Relaxed crystal structures

AlF3 (Pnma), relaxed in r2SCAN:
{"group": "Pnma", "cell": {"a": 4.783, "b": 7.568, "c": 4.371}, "sites": [["Al", "4c", 0.3658, 0.25, 0.0604], ["F", "4c", 0.5837, 0.25, 0.7199], ["F", "8d", 0.1307, 0.099, 0.2766]]}
